Relaxed structures from a DFT study of interstitial O near the interface of amorphous HfO2 on amorphous In3GaZn2O8

They can include metastable forms and reference structures, such as a clean host or a free molecule. Learned potentials proposed many of the starting structures, and made any amorphous part.

A periodic cell (Ga10Hf40In30O161Zn20, charge +2), relaxed in r2SCAN:
261
Lattice="11 0 0 0 11 0 0 0 26.6804" pbc="T T T"
O 4.354 5.751 0.328
In 1.695 9.28 0.272
O 5.044 0.064 0.521
Ga 0.823 4.119 0.724
O 3.439 8.284 0.709
In 9.636 1.858 0.941
O 10.45 5.452 0.854
Zn 5.02 1.938 1.064
O 0.276 7.84 1.172
O 7.016 5.392 1.391
Zn 6.902 7.477 1.545
O 7.418 9.664 1.462
In 9.632 9.395 1.807
O 0.562 2.663 1.91
O 1.907 5.105 1.944
In 4.838 9.545 1.937
O 0.695 10.261 1.906
In 1.872 1.016 1.964
Zn 7.191 0.483 2.144
In 3.625 6.542 2.085
O 8.757 7.45 2.221
In 8.859 5.22 2.323
O 9.211 0.404 2.436
O 3.547 2.226 2.406
Zn 5.912 4.209 2.413
Ga 0.688 6.476 2.417
O 6.394 2.35 2.468
O 9.122 3.175 2.77
O 5.312 7.663 2.785
O 3.133 10.485 2.907
Zn 3.005 3.849 3.304
O 2.071 7.376 3.274
O 4.575 5.065 3.453
O 5.793 10.775 3.483
O 10.511 5.782 3.645
In 1.577 9.307 3.664
Zn 4.258 0.927 3.799
Zn 7.665 2.475 3.945
In 10.987 3.503 3.999
O 10.343 9.19 4.063
O 7.802 5.549 4.238
O 0.694 1.369 4.265
In 9.926 0.282 4.439
In 9.059 7.382 4.425
In 5.677 6.58 4.69
O 1.862 4.017 4.809
O 7.971 0.734 4.906
O 7.149 8.076 4.936
In 6.61 9.972 5.27
O 3.497 1.414 5.457
O 7.017 3.116 5.689
O 9.779 3.676 5.677
O 3.771 6.966 5.696
O 1.857 9.414 5.732
Ga 8.079 4.658 5.873
In 1.537 1.147 6.214
In 2.588 5.307 6.259
Zn 0.003 9.117 6.298
O 4.723 9.779 6.297
O 6.243 5.497 6.405
O 9.761 7.698 6.364
O 10.602 0.069 6.49
Ga 3.331 8.541 6.546
Ga 4.279 0.491 6.851
In 7.623 1.439 6.913
Zn 5.485 3.62 6.886
O 7.47 10.366 7.163
O 5.577 1.624 7.431
O 3.804 4.241 7.529
O 8.726 5.249 7.533
O 1.006 5.596 7.532
In 10.577 4.015 7.68
O 2.784 0.382 7.898
O 0.83 2.26 7.907
Ga 9.114 7.014 7.904
O 9.03 2.356 8.077
Zn 6.363 6.06 8.207
O 0.397 8.928 8.237
O 2.988 8.146 8.321
In 10.266 0.666 8.507
O 7.534 7.574 8.749
O 6.304 4.037 8.834
O 0.807 10.061 8.841
Zn 1.451 6.863 8.989
In 7.098 9.71 9.078
Zn 2.147 1.946 9.336
O 10.301 6.936 9.331
Zn 5.498 1.361 9.447
In 2.946 9.869 9.533
In 4.288 4.465 9.593
O 5.047 10.423 9.619
O 7.359 1.023 9.68
O 9.224 9.948 9.665
In 8.017 3.362 9.752
O 10.059 4.178 9.811
O 4.014 2.429 9.886
O 5.301 6.398 9.858
O 2.625 5.718 10.239
Ga 10.366 8.645 10.422
O 10.463 1.155 10.499
O 2.341 0.458 10.74
O 1.186 8.1 10.688
Ga 9.771 5.821 10.8
In 7.026 7.058 11.017
O 6.725 9.111 11.147
O 1.677 2.968 11.153
O 7.986 5.213 11.17
In 3.817 7.163 11.164
In 8.594 0.511 11.282
O 9.135 7.596 11.462
In 10.632 2.99 11.588
O 3.601 9.14 11.556
Ga 5.234 10.124 11.611
O 8.5 2.644 11.739
Zn 0.792 0.329 11.833
In 3.581 1.918 11.926
O 4.07 4.102 12.052
In 2.026 4.792 12.096
O 5.47 0.906 12.236
O 10.861 5.199 12.19
O 10.758 9.695 12.17
O 5.447 6.76 12.567
In 1.33 8.331 12.796
Zn 8.054 4.145 12.912
O 10.836 1.476 13.135
O 2.616 6.609 13.135
O 8.084 10.685 13.071
In 9.137 8.786 13.234
Ga 5.008 5.088 13.261
O 2.63 0.978 13.554
O 5.233 9.849 13.657
O 6.399 4.059 13.805
O 1.251 3.903 13.941
O 10.73 7.462 13.9
Zn 5.875 8.038 14.028
O 7.718 7.685 14.137
Hf 6.371 0.439 14.24
Zn 3.4 10.354 14.336
O 9.194 4.548 14.421
Hf 10.972 5.542 14.39
Zn 9.792 0.706 14.68
Hf 1.214 2.003 14.683
O 2.254 8.762 14.655
O 4.318 5.299 14.984
O 5.194 1.927 15.107
O 8.089 0.461 15.407
Hf 3.142 6.992 15.352
O 0.494 10.937 15.373
O 10.445 2.419 15.641
Zn 8.289 6.682 15.613
O 4.891 7.982 15.691
Hf 5.806 3.898 15.787
O 1.495 5.898 15.82
O 2.468 2.36 16.225
O 5.863 10.753 16.169
O 10 5.924 16.264
O 3.122 10.705 16.28
O 7.473 2.809 16.396
O 6.927 5.453 16.407
Hf 9.257 3.839 16.453
Hf 1.369 9.729 16.678
Hf 4.341 1.187 16.856
O 7.652 7.942 17.066
Hf 5.828 8.94 17.214
Hf 7.8 0.922 17.335
O 2.502 7.827 17.27
O 4.636 3.421 17.357
O 10.805 8.285 17.365
O 0.158 4.101 17.588
Hf 0.659 6.415 17.649
O 9.497 10.691 17.663
Hf 2.048 3.317 17.908
O 9.27 2.099 18.22
O 8.635 4.655 18.231
O 5.951 1.277 18.31
Hf 9.057 8.812 18.341
Hf 7.072 6.035 18.369
O 5.318 7.392 18.438
O 4.505 9.916 18.522
O 7.242 10.038 18.525
O 1.306 10.666 18.471
O 3.374 1.869 18.672
O 2.201 5.191 18.705
O 0.916 2.138 19.124
Hf 10.506 0.569 19.226
Hf 5.244 2.992 19.44
Hf 10.079 3.687 19.439
O 5.998 4.811 19.37
Hf 3.613 8.161 19.37
O 10.697 5.875 19.497
O 8.36 7.194 19.502
O 1.503 7.728 19.732
O 10.031 9.49 19.999
Hf 5.926 10.716 20.043
Hf 2.521 0.671 20.091
O 6.846 2.425 20.49
Hf 1.55 5.782 20.622
O 3.642 6.587 20.644
O 4.536 1.05 20.726
O 9.839 1.946 20.696
O 2.739 9.708 20.733
O 8.749 4.504 20.754
O 5.111 9.054 20.912
O 0.653 0.186 21.004
O 0.513 3.994 21.032
O 4.297 3.69 21.132
Hf 9.315 6.358 21.145
Hf 0.719 9.078 21.186
O 7.36 10.68 21.392
O 2.317 1.925 21.714
O 0.129 6.989 21.875
Hf 7.498 3.472 21.979
Hf 0.338 2.139 22.067
O 8.048 7.627 22.096
Hf 4.43 5.497 22.193
O 6.44 5.203 22.377
O 2.291 5.626 22.516
Hf 4.162 2.16 22.65
Hf 3.935 9.148 22.589
Hf 8.216 9.539 22.67
O 1.987 8.58 22.821
O 10.231 9.408 22.804
O 4.211 0.049 23.115
O 8.878 5.391 23.106
O 6.204 2.36 23.254
O 8.905 2.608 23.278
O 4.813 7.368 23.266
O 4.062 4.069 23.616
O 0.619 0.667 23.728
O 0.457 3.24 23.801
Hf 7.276 6.599 23.798
Hf 1.41 6.869 23.78
O 7.259 8.658 24.265
O 8.621 10.919 24.286
Hf 9.746 4.177 24.507
O 3.225 1.855 24.56
Hf 7.518 1.718 24.693
Hf 10.519 10.262 24.687
O 10.974 5.903 24.837
O 6.145 0.191 24.934
O 3.778 9.208 24.852
O 5.786 5.815 24.998
O 2.831 6.305 25.046
O 0.601 8.494 25.24
Hf 4.135 0.132 25.259
Hf 1.193 1.9 25.267
O 8.068 3.526 25.494
O 8.433 6.354 25.519
Hf 3.864 4.329 25.583
Hf 4.51 7.391 25.587
Hf 7.299 9.874 26.061
O 10.838 0.583 26.201
O 10.617 3.149 26.189
Hf 10.13 7.1 26.231
O 5.322 3.171 26.319
O 2.175 3.523 26.283
Zn 6.774 4.705 26.293
O 9.296 9.11 26.25
O 2.375 0.323 26.496
O 6.047 8.296 26.6
O 7.915 0.976 26.674

A periodic cell (Ga10Hf40In30O161Zn20, charge +2), relaxed in r2SCAN:
261
Lattice="11 0 0 0 11 0 0 0 26.6804" pbc="T T T"
O 7.909 0.96 0
O 4.35 5.738 0.329
In 1.714 9.261 0.251
O 5.06 0.039 0.513
Ga 0.845 4.093 0.739
O 3.456 8.266 0.719
In 9.642 1.845 0.942
O 10.501 5.407 0.894
Zn 5.042 1.915 1.054
O 0.369 7.819 1.153
O 6.995 5.325 1.412
Zn 6.905 7.411 1.446
O 7.411 9.644 1.476
O 8.841 7.356 1.696
In 9.631 9.397 1.787
In 1.899 0.987 1.939
O 0.581 2.63 1.92
In 4.861 9.516 1.934
O 0.704 10.249 1.899
O 1.932 5.071 1.975
Zn 7.198 0.461 2.147
In 3.64 6.518 2.097
In 8.87 5.227 2.31
O 9.213 0.405 2.446
O 3.567 2.205 2.396
Zn 5.903 4.159 2.446
Ga 0.717 6.463 2.407
O 6.411 2.311 2.475
O 9.141 3.184 2.768
O 5.359 7.623 2.752
O 3.144 10.451 2.903
Zn 3.014 3.819 3.31
O 2.098 7.346 3.302
O 4.585 5.044 3.48
O 5.804 10.753 3.485
O 10.492 5.876 3.644
In 1.565 9.277 3.651
Zn 4.263 0.898 3.786
Zn 7.706 2.448 3.934
O 10.276 9.123 3.929
In 10.996 3.439 3.991
O 7.848 5.596 4.223
O 0.681 1.327 4.287
In 9.94 0.195 4.463
In 9.154 7.366 4.524
In 5.724 6.591 4.663
O 1.853 4 4.805
O 7.226 8.101 4.837
O 7.999 0.721 4.915
In 6.637 9.966 5.27
O 3.506 1.419 5.433
O 7.039 3.124 5.659
O 9.802 3.694 5.662
O 3.817 6.972 5.699
O 1.858 9.396 5.717
Ga 8.101 4.659 5.851
In 1.552 1.155 6.225
In 2.604 5.314 6.228
O 4.74 9.782 6.286
O 6.284 5.518 6.38
O 9.801 7.778 6.442
O 10.628 0.048 6.52
Ga 3.347 8.546 6.528
Zn 0.124 9.124 6.538
Ga 4.303 0.507 6.824
In 7.636 1.447 6.908
Zn 5.506 3.639 6.86
O 7.462 10.374 7.17
O 5.595 1.646 7.412
O 3.828 4.261 7.501
O 8.751 5.26 7.502
O 1.028 5.6 7.512
In 10.587 4.028 7.684
O 2.823 0.409 7.88
O 0.844 2.279 7.911
Ga 9.119 7.01 7.927
O 9.042 2.368 8.061
Zn 6.362 6.07 8.194
O 2.921 8.189 8.3
In 10.277 0.69 8.526
O 0.32 9.003 8.494
O 7.534 7.575 8.747
O 6.32 4.064 8.82
Zn 1.444 6.84 9.001
In 7.103 9.708 9.082
O 0.802 10.193 9.056
Zn 2.154 1.981 9.343
O 10.314 6.882 9.328
Zn 5.491 1.385 9.424
In 2.955 9.922 9.504
In 4.3 4.484 9.57
O 5.061 10.448 9.609
O 7.35 1.092 9.684
O 9.18 9.983 9.702
In 8.016 3.355 9.76
O 10.046 4.168 9.821
O 5.284 6.43 9.84
O 4.022 2.456 9.891
O 2.636 5.691 10.229
Ga 10.414 8.646 10.362
O 10.439 1.192 10.515
O 2.368 0.502 10.755
Ga 9.765 5.822 10.808
O 1.197 7.981 10.755
In 7.01 7.061 11.015
In 3.773 7.184 11.148
O 1.668 2.973 11.165
O 7.975 5.218 11.182
O 6.715 9.117 11.152
In 8.575 0.518 11.284
O 9.134 7.608 11.416
O 3.598 9.168 11.521
In 10.621 3.002 11.618
Ga 5.229 10.135 11.611
Zn 0.783 0.326 11.795
O 8.489 2.65 11.768
In 3.596 1.942 11.943
O 4.058 4.103 12.079
In 2.021 4.8 12.099
O 10.765 9.691 12.138
O 5.479 0.914 12.242
O 10.85 5.198 12.202
O 5.414 6.774 12.554
In 1.302 8.321 12.817
Zn 8.037 4.157 12.92
O 10.847 1.461 13.139
O 8.088 10.69 13.081
O 2.607 6.603 13.162
In 9.12 8.78 13.184
Ga 4.991 5.108 13.271
O 2.649 0.994 13.571
O 5.222 9.855 13.657
O 6.387 4.085 13.818
O 1.237 3.9 13.947
O 10.695 7.462 13.91
Zn 5.863 8.043 14.021
O 7.706 7.677 14.11
Hf 6.362 0.446 14.242
Zn 3.391 10.353 14.34
O 9.191 4.536 14.427
Hf 10.963 5.543 14.398
Zn 9.778 0.698 14.665
Hf 1.214 1.995 14.682
O 2.237 8.768 14.664
O 4.308 5.307 15.001
O 5.192 1.938 15.114
O 8.075 0.487 15.41
Hf 3.128 6.993 15.357
O 0.483 10.946 15.385
O 10.429 2.42 15.638
Zn 8.28 6.701 15.605
O 4.878 7.991 15.687
Hf 5.793 3.909 15.796
O 1.478 5.904 15.831
O 2.455 2.363 16.233
O 5.852 10.759 16.173
O 9.979 5.925 16.273
O 3.112 10.708 16.286
O 7.457 2.823 16.415
O 6.923 5.462 16.407
Hf 9.245 3.841 16.46
Hf 1.36 9.732 16.687
Hf 4.326 1.197 16.859
O 7.636 7.955 17.06
Hf 5.808 8.946 17.214
Hf 7.782 0.928 17.34
O 2.489 7.832 17.279
O 4.616 3.427 17.363
O 10.793 8.291 17.372
O 0.147 4.105 17.59
Hf 0.649 6.422 17.663
O 9.478 10.701 17.669
Hf 2.04 3.325 17.915
O 9.26 2.11 18.218
O 8.625 4.665 18.239
O 5.934 1.28 18.316
Hf 9.042 8.82 18.344
Hf 7.055 6.051 18.365
O 5.305 7.393 18.439
O 4.487 9.913 18.526
O 7.223 10.04 18.528
O 1.292 10.672 18.476
O 3.36 1.871 18.678
O 2.185 5.198 18.716
O 0.903 2.143 19.128
Hf 10.492 0.574 19.233
Hf 5.228 2.994 19.448
Hf 10.075 3.691 19.446
O 5.994 4.81 19.358
Hf 3.597 8.16 19.38
O 10.681 5.877 19.503
O 8.345 7.201 19.499
O 1.485 7.729 19.74
O 10.014 9.496 20.001
Hf 5.904 10.707 20.048
Hf 2.504 0.674 20.098
O 6.833 2.441 20.498
Hf 1.532 5.789 20.644
O 4.524 1.053 20.73
O 9.826 1.951 20.699
O 8.732 4.504 20.749
O 3.624 6.586 20.655
O 2.72 9.71 20.74
O 5.087 9.046 20.914
O 0.637 0.19 21.009
O 0.5 3.997 21.04
O 4.279 3.698 21.134
Hf 9.294 6.36 21.149
Hf 0.701 9.08 21.198
O 7.338 10.678 21.392
O 2.3 1.927 21.719
O 0.102 6.988 21.883
Hf 7.49 3.485 21.993
Hf 0.319 2.143 22.081
O 8.03 7.627 22.098
Hf 4.402 5.501 22.213
O 6.416 5.208 22.379
O 2.263 5.645 22.538
Hf 4.149 2.159 22.65
Hf 3.906 9.14 22.596
Hf 8.203 9.541 22.672
O 1.96 8.572 22.831
O 10.217 9.411 22.802
O 4.199 0.039 23.113
O 8.857 5.381 23.1
O 6.192 2.367 23.258
O 8.892 2.615 23.285
O 4.801 7.372 23.277
O 4.036 4.062 23.618
O 0.602 0.675 23.725
O 0.443 3.254 23.81
Hf 7.258 6.596 23.802
Hf 1.355 6.871 23.823
O 7.261 8.657 24.269
O 8.609 10.926 24.279
Hf 9.736 4.198 24.535
O 3.215 1.845 24.554
Hf 7.511 1.721 24.692
Hf 10.507 10.256 24.692
O 6.136 0.191 24.922
O 10.926 5.917 24.9
O 3.747 9.205 24.86
O 5.757 5.798 24.994
O 2.803 6.306 25.059
O 0.577 8.501 25.248
Hf 4.13 0.128 25.253
Hf 1.182 1.9 25.263
O 8.07 3.509 25.519
O 8.39 6.304 25.517
Hf 3.867 4.316 25.588
Hf 4.484 7.383 25.587
Hf 7.284 9.882 26.058
O 10.842 0.577 26.204
O 10.619 3.135 26.197
O 9.287 9.146 26.233
O 5.321 3.144 26.303
O 2.185 3.503 26.292
Zn 6.769 4.699 26.29
Hf 10.038 7.11 26.343
O 2.382 0.318 26.498
O 6.033 8.301 26.574

A periodic cell (Ga10Hf40In30O161Zn20, charge +2, net moment 2 μB), relaxed in r2SCAN:
261
Lattice="11 0 0 0 11 0 0 0 26.6804" pbc="T T T"
O 7.889 0.944 0.008
In 1.702 9.271 0.241
O 4.355 5.742 0.32
O 5.038 0.057 0.5
Ga 0.83 4.121 0.72
O 3.447 8.277 0.697
In 9.637 1.863 0.933
O 10.458 5.452 0.857
Zn 5.015 1.937 1.04
O 0.296 7.837 1.16
O 7.009 5.404 1.388
Zn 6.912 7.479 1.523
O 7.4 9.65 1.455
In 9.645 9.396 1.786
In 1.888 1.016 1.948
O 0.574 2.658 1.904
O 1.916 5.111 1.937
In 4.808 9.551 1.931
O 0.698 10.277 1.851
Zn 7.182 0.498 2.073
In 3.634 6.541 2.081
O 8.759 7.441 2.142
In 8.864 5.236 2.319
O 9.189 0.4 2.416
O 3.565 2.222 2.389
O 6.414 2.346 2.43
Zn 5.91 4.197 2.389
Ga 0.701 6.48 2.418
O 9.125 3.187 2.726
O 5.327 7.673 2.77
O 3.127 10.483 2.924
Zn 3.013 3.845 3.282
O 2.083 7.392 3.274
O 4.586 5.061 3.437
O 5.814 10.792 3.426
In 1.51 9.318 3.621
O 10.511 5.815 3.653
Zn 4.269 0.931 3.8
Zn 7.687 2.481 3.915
O 10.304 9.175 3.95
In 10.987 3.461 3.977
O 7.819 5.574 4.229
O 0.694 1.33 4.263
In 9.935 0.231 4.454
In 9.134 7.401 4.466
In 5.738 6.569 4.643
O 1.858 4.008 4.778
O 7.992 0.754 4.88
O 7.206 8.079 4.925
In 6.684 9.99 5.212
O 3.529 1.46 5.461
O 9.723 3.596 5.621
O 6.98 3.125 5.652
O 3.805 6.961 5.654
O 1.86 9.478 5.679
Ga 8.063 4.653 5.845
In 1.563 1.12 6.206
In 2.611 5.275 6.228
Ga 3.411 8.636 6.226
O 4.78 9.856 6.204
O 6.249 5.512 6.395
O 9.85 7.774 6.428
O 10.634 0.052 6.541
Zn 0.113 9.156 6.591
Ga 4.318 0.546 6.858
In 7.626 1.461 6.874
Zn 5.489 3.642 6.89
O 7.493 10.39 7.133
O 5.608 1.661 7.478
O 8.76 5.253 7.476
O 1.002 5.376 7.497
In 10.519 3.915 7.618
O 3.83 4.286 7.559
O 2.811 0.37 7.882
O 0.814 2.198 7.927
Ga 9.12 7.009 7.897
O 8.996 2.368 8.098
O 1.684 7.991 8.105
Zn 6.292 6.119 8.187
O 3.106 8.298 8.152
In 10.234 0.671 8.524
O 0.961 9.171 8.509
O 7.54 7.563 8.742
O 6.322 4.089 8.85
In 7.224 9.724 9.065
Zn 1.211 6.245 9.205
O 10.343 6.914 9.304
Zn 2.131 2.006 9.358
Zn 5.565 1.342 9.481
O 9.44 9.865 9.465
In 3 10.006 9.536
In 4.339 4.435 9.642
O 5.1 10.403 9.584
O 7.425 0.907 9.7
In 8.034 3.428 9.757
O 10.076 4.217 9.818
O 5.219 6.466 9.834
O 4.04 2.39 9.906
O 2.639 5.588 10.293
Ga 10.546 8.62 10.346
O 10.456 1.147 10.51
O 2.257 0.483 10.713
Ga 9.748 5.852 10.847
O 1.267 7.888 10.833
In 6.978 7.074 10.984
O 1.681 2.965 11.187
O 7.962 5.245 11.189
In 3.686 7.18 11.179
O 6.823 9.143 11.151
In 8.615 0.563 11.354
O 9.165 7.622 11.372
O 3.642 9.186 11.49
In 10.633 3.004 11.591
Ga 5.294 10.113 11.587
O 8.486 2.682 11.724
Zn 0.785 0.332 11.905
In 3.584 1.893 11.945
O 4.087 4.068 12.087
O 10.769 9.671 12.114
O 5.485 0.898 12.226
In 2.047 4.745 12.206
O 10.857 5.195 12.215
O 5.392 6.774 12.536
Zn 8.049 4.163 12.925
In 1.267 8.304 12.879
O 10.777 1.486 13.144
In 9.094 8.762 13.147
O 8.107 10.692 13.11
O 2.611 6.589 13.191
Ga 5.015 5.104 13.265
O 2.572 0.936 13.529
O 5.226 9.837 13.641
O 6.399 4.072 13.814
O 10.656 7.457 13.931
O 1.214 3.879 13.991
Zn 5.858 8.024 14.017
O 7.697 7.64 14.081
Hf 6.349 0.426 14.261
Zn 3.389 10.336 14.332
O 9.185 4.532 14.438
Hf 10.946 5.537 14.417
Zn 9.748 0.676 14.697
Hf 1.157 1.967 14.716
O 2.24 8.746 14.688
O 4.314 5.288 14.992
O 5.175 1.922 15.097
O 8.049 0.435 15.439
Hf 3.142 6.971 15.374
O 0.462 10.902 15.358
Zn 8.276 6.688 15.596
O 10.419 2.381 15.682
O 4.886 7.974 15.685
Hf 5.8 3.891 15.79
O 1.479 5.898 15.837
O 2.447 2.351 16.223
O 5.804 10.735 16.16
O 9.98 5.92 16.279
O 3.087 10.709 16.27
O 7.458 2.797 16.403
O 6.921 5.446 16.404
Hf 9.242 3.827 16.464
Hf 1.349 9.716 16.678
Hf 4.316 1.182 16.851
O 7.644 7.941 17.053
Hf 5.818 8.931 17.214
O 2.504 7.824 17.292
Hf 7.79 0.925 17.359
O 4.62 3.414 17.352
O 10.795 8.276 17.37
O 0.14 4.097 17.597
Hf 0.636 6.404 17.663
O 9.491 10.685 17.669
Hf 2.028 3.31 17.908
O 9.247 2.086 18.25
O 8.617 4.64 18.238
O 5.932 1.27 18.305
Hf 9.044 8.807 18.337
Hf 7.069 6.017 18.366
O 5.303 7.386 18.431
O 4.488 9.91 18.521
O 7.228 10.034 18.517
O 1.293 10.658 18.47
O 3.358 1.863 18.668
O 2.188 5.182 18.709
O 0.9 2.128 19.127
Hf 10.493 0.56 19.234
Hf 3.588 8.151 19.346
Hf 5.23 2.992 19.432
Hf 10.06 3.678 19.445
O 5.976 4.812 19.369
O 10.681 5.866 19.507
O 8.349 7.188 19.496
O 1.478 7.716 19.729
O 10.015 9.479 20.002
Hf 5.912 10.712 20.04
Hf 2.512 0.657 20.083
O 6.83 2.419 20.484
Hf 1.538 5.773 20.625
O 3.625 6.591 20.641
O 4.524 1.045 20.721
O 9.828 1.939 20.712
O 2.731 9.692 20.723
O 8.739 4.501 20.762
O 5.114 9.055 20.916
O 0.648 0.175 21.004
O 0.506 3.987 21.033
O 4.28 3.686 21.123
Hf 9.305 6.356 21.142
Hf 0.709 9.069 21.183
O 7.363 10.688 21.373
O 2.31 1.918 21.703
O 0.117 6.984 21.882
Hf 7.485 3.463 21.971
Hf 0.337 2.133 22.063
O 8.037 7.628 22.088
Hf 4.422 5.495 22.178
O 6.432 5.198 22.37
O 2.283 5.622 22.517
Hf 4.149 2.158 22.637
Hf 3.928 9.137 22.576
Hf 8.208 9.542 22.653
O 1.978 8.573 22.818
O 10.219 9.412 22.798
O 4.194 0.041 23.102
O 8.871 5.394 23.109
O 6.19 2.359 23.253
O 8.876 2.611 23.29
O 4.81 7.359 23.262
O 4.055 4.07 23.604
O 0.616 0.665 23.721
O 0.441 3.239 23.794
Hf 7.269 6.594 23.785
Hf 1.397 6.865 23.777
O 7.247 8.658 24.249
O 8.603 10.919 24.284
O 3.219 1.858 24.545
Hf 9.737 4.176 24.51
Hf 7.494 1.728 24.693
Hf 10.508 10.264 24.679
O 10.964 5.901 24.845
O 3.776 9.2 24.847
O 6.133 0.185 24.911
O 5.783 5.806 24.99
O 2.828 6.307 25.042
Hf 4.123 0.13 25.239
O 0.586 8.492 25.228
Hf 1.186 1.903 25.26
O 8.077 3.509 25.527
O 8.42 6.346 25.516
Hf 3.871 4.319 25.571
Hf 4.504 7.381 25.576
Hf 7.291 9.87 26.019
O 10.817 0.595 26.184
O 10.625 3.155 26.185
Hf 10.116 7.097 26.24
O 9.285 9.112 26.239
O 5.338 3.153 26.282
O 2.182 3.52 26.278
Zn 6.784 4.718 26.289
O 2.368 0.322 26.47
O 6.064 8.288 26.589
